Relaxed surfaces of Mn2Fe3Al4 (P-3m1)

Miller indices refer to the conventional cell with roughly a = 4.2 Å, c = 7.7 Å. A slab's termination, or an adsorbate's site, needn't be the most stable one. Unless it was free, the lattice is the bulk crystal's, which may come from another functional.

A (11-20) slab with H added as an adsorbate (20 Al, 15 Fe, 1 H and 10 Mn atoms, net moment 58.1 μB), relaxed in RPBE with the first 27 atoms held:
46
Lattice="7.2665 0 0 0 7.7609 0 0 0 22.6706" pbc="T T F"
Al 4.981 0.974 5.582
Al 2.286 6.787 5.582
Mn 2.509 1.585 5.82
Al 0.123 2.575 5.847
Al 7.144 5.186 5.847
Mn 4.757 6.176 5.82
Fe 0 0 6.03
Fe 4.878 3.578 6.037
Fe 2.388 4.183 6.037
Fe 3.633 0 7.911
Mn 5.998 1.644 7.89
Mn 1.269 6.116 7.89
Al 1.201 0.915 8.018
Al 3.589 2.572 7.973
Al 3.677 5.189 7.973
Al 6.065 6.846 8.018
Fe 1.199 3.581 8.059
Fe 6.067 4.18 8.059
Fe 0 0 10.085
Al 4.872 0.846 10.085
Mn 2.449 1.698 10.085
Al 7.215 2.538 10.085
Fe 4.819 3.539 10.085
Fe 2.448 4.222 10.085
Al 0.051 5.223 10.085
Mn 4.817 6.063 10.085
Al 2.394 6.915 10.085
Al 3.603 2.566 12.146
Fe 1.216 3.581 12.117
Fe 6.065 4.156 12.121
Al 1.222 0.918 12.159
Al 3.676 5.188 12.209
Al 6.054 6.831 12.186
Fe 3.636 7.757 12.231
Mn 6.007 1.639 12.281
Mn 1.266 6.121 12.267
Fe 4.922 3.415 14.135
Fe 2.451 4.114 14.148
Fe 0.111 7.673 14.132
Al 0.186 2.481 14.326
Al 7.264 5.089 14.289
Mn 2.636 1.58 14.356
Mn 4.849 5.964 14.44
Al 5.055 0.762 14.524
Al 2.414 6.746 14.515
H 3.436 3.101 15.143

A (11-20) slab with H added as an adsorbate (20 Al, 15 Fe, 1 H and 10 Mn atoms, net moment 58 μB), relaxed in RPBE with the first 27 atoms held:
46
Lattice="7.2665 0 0 0 7.7609 0 0 0 22.6706" pbc="T T F"
Al 4.981 0.974 5.582
Al 2.286 6.787 5.582
Mn 2.509 1.585 5.82
Al 0.123 2.575 5.847
Al 7.144 5.186 5.847
Mn 4.757 6.176 5.82
Fe 0 0 6.03
Fe 4.878 3.578 6.037
Fe 2.388 4.183 6.037
Fe 3.633 0 7.911
Mn 5.998 1.644 7.89
Mn 1.269 6.116 7.89
Al 1.201 0.915 8.018
Al 3.589 2.572 7.973
Al 3.677 5.189 7.973
Al 6.065 6.846 8.018
Fe 1.199 3.581 8.059
Fe 6.067 4.18 8.059
Fe 0 0 10.085
Al 4.872 0.846 10.085
Mn 2.449 1.698 10.085
Al 7.215 2.538 10.085
Fe 4.819 3.539 10.085
Fe 2.448 4.222 10.085
Al 0.051 5.223 10.085
Mn 4.817 6.063 10.085
Al 2.394 6.915 10.085
Fe 1.207 3.601 12.11
Fe 6.059 4.16 12.11
Fe 3.633 0 12.175
Al 1.238 0.937 12.196
Al 3.593 2.563 12.172
Al 3.673 5.197 12.172
Al 6.029 6.823 12.196
Mn 6.009 1.624 12.278
Mn 1.258 6.137 12.278
Fe 0 0 14.133
Fe 4.875 3.48 14.119
Fe 2.391 4.281 14.119
Al 0.091 2.578 14.293
Al 7.175 5.183 14.293
Al 4.919 0.815 14.479
Mn 2.554 1.792 14.478
Mn 4.713 5.968 14.478
Al 2.348 6.946 14.479
H 3.633 3.88 15.24

A (11-20) slab (20 Al, 15 Fe and 10 Mn atoms, net moment 58.7 μB), relaxed in RPBE with the first 27 atoms held:
45
Lattice="7.2665 0 0 0 7.7609 0 0 0 22.6706" pbc="T T F"
Al 4.981 0.974 5.582
Al 2.286 6.787 5.582
Mn 2.509 1.585 5.82
Al 0.123 2.575 5.847
Al 7.144 5.186 5.847
Mn 4.757 6.176 5.82
Fe 0 0 6.03
Fe 4.878 3.578 6.037
Fe 2.388 4.183 6.037
Fe 3.633 0 7.911
Mn 5.998 1.644 7.89
Mn 1.269 6.116 7.89
Al 1.201 0.915 8.018
Al 3.589 2.572 7.973
Al 3.677 5.189 7.973
Al 6.065 6.846 8.018
Fe 1.199 3.581 8.059
Fe 6.067 4.18 8.059
Fe 0 0 10.085
Al 4.872 0.846 10.085
Mn 2.449 1.698 10.085
Al 7.215 2.538 10.085
Fe 4.819 3.539 10.085
Fe 2.448 4.222 10.085
Al 0.051 5.223 10.085
Mn 4.817 6.063 10.085
Al 2.394 6.915 10.085
Fe 1.2 3.584 12.116
Fe 6.067 4.183 12.105
Al 1.202 0.919 12.155
Al 3.586 2.572 12.186
Al 3.67 5.188 12.196
Al 6.06 6.849 12.154
Mn 5.993 1.652 12.285
Mn 1.261 6.124 12.272
Fe 3.631 7.758 12.256
Fe 4.885 3.559 14.119
Fe 2.397 4.177 14.141
Fe 0.012 7.738 14.14
Mn 2.535 1.595 14.347
Al 0.134 2.552 14.326
Al 7.159 5.164 14.311
Mn 4.772 6.148 14.357
Al 4.993 0.942 14.587
Al 2.311 6.788 14.562
